Relaxed structures from a DFT study of AlMe2Cl adsorbed on a free monolayer of MoS2

They can include metastable forms and reference structures, such as a clean host or a free molecule. Learned potentials proposed many of the starting structures, and made any amorphous part.

A slab (AlC2ClH6Mo16S32), relaxed in r2SCAN+rVV10 with the first atom held:
58
Lattice="12.6927 0 0 -6.3464 10.9922 0 0 0 24" pbc="T T F"
S 1.587 0.916 5
S 4.757 0.918 4.971
S 7.934 0.913 4.961
S 11.117 0.918 4.972
S 0.004 3.655 4.977
S 3.173 3.66 4.971
S 6.349 3.664 4.959
S 9.524 3.667 4.959
S -1.58 6.411 4.964
S 1.59 6.41 4.97
S 4.761 6.416 4.964
S 7.934 6.414 4.96
S -3.175 9.164 4.97
S 0.001 9.16 4.969
S 3.179 9.162 4.97
S 6.353 9.166 4.974
Mo -0.006 1.834 6.548
Mo 3.184 1.837 6.538
Mo 6.351 1.833 6.518
Mo 9.52 1.834 6.513
Mo -1.585 4.58 6.521
Mo 1.589 4.579 6.528
Mo 4.765 4.583 6.516
Mo 7.936 4.581 6.514
Mo -3.17 7.325 6.516
Mo 0.002 7.328 6.523
Mo 3.176 7.329 6.524
Mo 6.349 7.329 6.519
Mo -4.757 10.066 6.542
Mo -1.584 10.076 6.525
Mo 1.589 10.077 6.522
Mo 4.763 10.078 6.53
S 1.598 0.913 8.103
S 4.777 0.918 8.082
S 7.936 0.919 8.074
S 11.085 0.92 8.079
S -0.005 3.675 8.088
S 3.187 3.678 8.077
S 6.352 3.667 8.072
S 9.518 3.664 8.073
S -1.586 6.412 8.076
S 1.589 6.414 8.082
S 4.765 6.412 8.076
S 7.936 6.41 8.073
S -3.162 9.143 8.075
S 6.343 9.149 8.088
S 0.004 9.16 8.08
S 3.174 9.161 8.082
H 1.403 3.456 10.677
H -2.328 10.636 10.683
Al 1.732 0.879 10.829
H 3.094 3.061 11.015
H -3.638 9.484 10.988
Cl 12.402 0.238 11.095
C 2.061 2.761 11.202
C -3.285 10.496 11.19
H 1.873 2.901 12.273
H -3.08 10.553 12.267

A slab (AlC2ClH6Mo16S32), relaxed in r2SCAN+rVV10 with the first atom held:
58
Lattice="12.6927 0 0 -6.3464 10.9922 0 0 0 24" pbc="T T F"
S 1.587 0.916 5
S 4.766 0.919 5.011
S 7.926 0.917 5.009
S 11.104 0.915 5.001
S -0.002 3.664 5
S 3.179 3.668 5.008
S 6.344 3.663 5.037
S 9.514 3.666 5.008
S -1.586 6.41 5.002
S 1.587 6.412 5.003
S 4.757 6.402 5.012
S 7.932 6.405 5.006
S -3.172 9.161 5
S -0.001 9.159 5.003
S 3.172 9.156 5.003
S 6.345 9.157 5.001
Mo -0.001 1.831 6.555
Mo 3.171 1.832 6.557
Mo 6.347 1.824 6.58
Mo 9.519 1.83 6.559
Mo -1.586 4.579 6.559
Mo 1.584 4.579 6.556
Mo 4.751 4.583 6.584
Mo 7.94 4.584 6.576
Mo -3.172 7.329 6.555
Mo 0 7.327 6.559
Mo 3.173 7.326 6.562
Mo 6.344 7.327 6.558
Mo -4.76 10.075 6.555
Mo -1.587 10.075 6.56
Mo 1.586 10.073 6.559
Mo 4.759 10.074 6.557
S 1.584 0.914 8.112
S 4.748 0.909 8.12
S 7.943 0.904 8.116
S 11.108 0.914 8.113
S 0 3.662 8.113
S 3.154 3.657 8.115
S 6.351 3.666 8.142
S 9.53 3.658 8.119
S -1.587 6.412 8.114
S 1.584 6.41 8.116
S 4.758 6.423 8.125
S 7.937 6.427 8.111
S -3.175 9.159 8.112
S -0.001 9.157 8.116
S 3.174 9.159 8.115
S 6.346 9.16 8.113
H 6.121 1.152 10.693
H 8.76 4.93 10.715
Al 6.465 3.72 10.897
H 7.803 1.525 11.095
H 7.471 6.095 11.061
Cl 4.452 4.387 11.157
C 7.816 5.077 11.245
C 6.767 1.831 11.253
H 6.541 1.672 12.314
H 8.046 5.004 12.316

A slab (AlC2ClH6Mo16S32), relaxed in r2SCAN+rVV10 with the first atom held:
58
Lattice="12.6927 0 0 -6.3464 10.9922 0 0 0 24" pbc="T T F"
S 1.587 0.916 5
S 4.757 0.916 4.97
S 7.939 0.911 4.964
S 11.117 0.917 4.979
S 0.005 3.654 4.973
S 3.172 3.656 4.974
S 6.347 3.662 4.96
S 9.521 3.659 4.96
S -1.583 6.413 4.962
S 1.589 6.406 4.971
S 4.758 6.409 4.964
S 7.936 6.41 4.96
S -3.175 9.162 4.971
S 0.002 9.159 4.969
S 3.178 9.159 4.971
S 6.351 9.162 4.971
Mo -0.003 1.836 6.549
Mo 3.184 1.835 6.541
Mo 6.353 1.831 6.515
Mo 9.522 1.831 6.523
Mo -1.587 4.58 6.514
Mo 1.588 4.576 6.53
Mo 4.762 4.577 6.52
Mo 7.935 4.577 6.515
Mo -3.171 7.324 6.518
Mo 0.002 7.326 6.523
Mo 3.176 7.325 6.524
Mo 6.348 7.323 6.516
Mo -4.757 10.064 6.538
Mo -1.584 10.074 6.525
Mo 1.589 10.075 6.524
Mo 4.763 10.075 6.529
S 1.597 0.908 8.104
S 4.781 0.915 8.074
S 7.935 0.916 8.076
S 11.096 0.915 8.09
S -0.013 3.681 8.079
S 3.182 3.672 8.088
S 6.351 3.662 8.073
S 9.52 3.666 8.074
S -1.586 6.408 8.074
S 1.588 6.411 8.082
S 4.764 6.408 8.076
S 7.934 6.407 8.072
S -3.165 9.146 8.083
S 6.343 9.142 8.077
S 0.003 9.157 8.08
S 3.174 9.157 8.082
H -2.394 10.487 10.692
H 5.681 10.738 10.69
Al 1.707 0.804 10.831
H 4.255 1.217 10.973
H 6.901 9.495 11.005
Cl 1.196 2.863 11.102
C 3.575 0.391 11.188
C -6.071 10.532 11.204
H 3.636 0.201 12.268
H 6.415 10.609 12.278
